Relaxed crystal structures

Ba2MgAsP (Cmc21), relaxed in r2SCAN+rVV10:
{"group": "Cmc2_1", "cell": {"a": 4.539, "b": 17.186, "c": 7.99}, "sites": [["Ba", "4a", 0, 0.0417, 0], ["Ba", "4a", 0, 0.2008, 0.3191], ["Mg", "4a", 0, 0.4087, 0.1383], ["As", "4a", 0, 0.1686, 0.7116], ["P", "4a", 0, 0.4466, 0.8044]]}

KBeAlAs2 (I-4m2), relaxed in r2SCAN+rVV10:
{"group": "I-4m2", "cell": {"a": 3.902, "c": 14.19}, "sites": [["K", "2a", 0, 0, 0], ["Be", "2c", 0, 0.5, 0.25], ["Al", "2d", 0, 0.5, 0.75], ["As", "4e", 0, 0, 0.3521]]}

KBeBAs2 (I-4m2), relaxed in r2SCAN+rVV10:
{"group": "I-4m2", "cell": {"a": 3.572, "c": 14.201}, "sites": [["K", "2a", 0, 0, 0], ["Be", "2c", 0, 0.5, 0.25], ["B", "2d", 0, 0.5, 0.75], ["As", "4e", 0, 0, 0.3438]]}

KLi2Al3AsP3 (Imm2), relaxed in r2SCAN+rVV10:
{"group": "Imm2", "cell": {"a": 4.005, "b": 3.974, "c": 25.095}, "sites": [["K", "2a", 0, 0, 0], ["Li", "2b", 0, 0.5, 0.1292], ["Li", "2b", 0, 0.5, 0.3654], ["Al", "2b", 0, 0.5, 0.2477], ["Al", "2b", 0, 0.5, 0.6346], ["Al", "2b", 0, 0.5, 0.8613], ["As", "2a", 0, 0, 0.4178], ["P", "2a", 0, 0, 0.5825], ["P", "2a", 0, 0, 0.1936], ["P", "2a", 0, 0, 0.8015]]}

KBe4AlAsP3 (Imm2), relaxed in r2SCAN+rVV10:
{"group": "Imm2", "cell": {"a": 3.682, "b": 3.692, "c": 24.914}, "sites": [["K", "2a", 0, 0, 0], ["Be", "2b", 0, 0.5, 0.1277], ["Be", "2b", 0, 0.5, 0.3659], ["Al", "2b", 0, 0.5, 0.247], ["Be", "2b", 0, 0.5, 0.6365], ["Be", "2b", 0, 0.5, 0.8573], ["As", "2a", 0, 0, 0.4124], ["P", "2a", 0, 0, 0.586], ["P", "2a", 0, 0, 0.1878], ["P", "2a", 0, 0, 0.8063]]}

KBeAlAsP (Imm2), relaxed in r2SCAN+rVV10:
{"group": "Imm2", "cell": {"a": 3.855, "b": 3.844, "c": 13.997}, "sites": [["K", "2a", 0, 0, 0], ["Be", "2b", 0, 0.5, 0.2441], ["Al", "2b", 0, 0.5, 0.7445], ["As", "2a", 0, 0, 0.3484], ["P", "2a", 0, 0, 0.6482]]}

BaBe11As2P6 (I-4m2), relaxed in r2SCAN+rVV10:
{"group": "I-4m2", "cell": {"a": 3.647, "c": 44.009}, "sites": [["Ba", "2a", 0, 0, 0], ["Be", "2c", 0, 0.5, 0.25], ["Be", "4f", 0, 0.5, 0.9238], ["Be", "4f", 0, 0.5, 0.0782], ["Be", "4f", 0, 0.5, 0.8651], ["Be", "4f", 0, 0.5, 0.1903], ["Be", "4f", 0, 0.5, 0.8054], ["As", "4e", 0, 0, 0.4536], ["P", "4e", 0, 0, 0.1061], ["P", "4e", 0, 0, 0.3364], ["P", "4e", 0, 0, 0.2213]]}

SrBe11As2P6 (I-4m2), relaxed in r2SCAN+rVV10:
{"group": "I-4m2", "cell": {"a": 3.629, "c": 43.571}, "sites": [["Sr", "2a", 0, 0, 0], ["Be", "2c", 0, 0.5, 0.25], ["Be", "4f", 0, 0.5, 0.9259], ["Be", "4f", 0, 0.5, 0.076], ["Be", "4f", 0, 0.5, 0.8666], ["Be", "4f", 0, 0.5, 0.1897], ["Be", "4f", 0, 0.5, 0.8062], ["As", "4e", 0, 0, 0.4565], ["P", "4e", 0, 0, 0.1042], ["P", "4e", 0, 0, 0.3375], ["P", "4e", 0, 0, 0.2209]]}

YbBe8As2P4 (Immm), relaxed in r2SCAN:
{"group": "Immm", "cell": {"a": 3.616, "b": 3.62, "c": 33.039}, "sites": [["Yb", "2a", 0, 0, 0], ["Be", "4j", 0.5, 0, 0.0941], ["Be", "4j", 0.5, 0, 0.1728], ["Be", "4j", 0.5, 0, 0.2527], ["Be", "4j", 0.5, 0, 0.4031], ["As", "4i", 0, 0, 0.4468], ["P", "4i", 0, 0, 0.134], ["P", "4i", 0, 0, 0.2886]]}

EuBe8As2P4 (Immm), relaxed in r2SCAN+rVV10:
{"group": "Immm", "cell": {"a": 3.63, "b": 3.633, "c": 33.186}, "sites": [["Eu", "2a", 0, 0, 0], ["Be", "4j", 0.5, 0, 0.0956], ["Be", "4j", 0.5, 0, 0.1735], ["Be", "4j", 0.5, 0, 0.2527], ["Be", "4j", 0.5, 0, 0.4017], ["As", "4i", 0, 0, 0.4447], ["P", "4i", 0, 0, 0.1352], ["P", "4i", 0, 0, 0.2883]]}

BaBe8As2P4 (Immm), relaxed in r2SCAN+rVV10:
{"group": "Immm", "cell": {"a": 3.662, "b": 3.678, "c": 33.824}, "sites": [["Ba", "2a", 0, 0, 0], ["Be", "4j", 0.5, 0, 0.0942], ["Be", "4j", 0.5, 0, 0.1703], ["Be", "4j", 0.5, 0, 0.2524], ["Be", "4j", 0.5, 0, 0.4029], ["P", "4i", 0, 0, 0.4412], ["P", "4i", 0, 0, 0.1333], ["As", "4i", 0, 0, 0.2902]]}

BaBe8As2P4 (I-4m2), relaxed in r2SCAN+rVV10:
{"group": "I-4m2", "cell": {"a": 3.661, "c": 33.84}, "sites": [["Ba", "2a", 0, 0, 0], ["Be", "4f", 0, 0.5, 0.0989], ["Be", "4f", 0, 0.5, 0.175], ["Be", "2c", 0, 0.5, 0.25], ["Be", "2d", 0, 0.5, 0.75], ["Be", "4f", 0, 0.5, 0.8984], ["As", "4e", 0, 0, 0.4398], ["P", "4e", 0, 0, 0.1377], ["P", "4e", 0, 0, 0.2873]]}
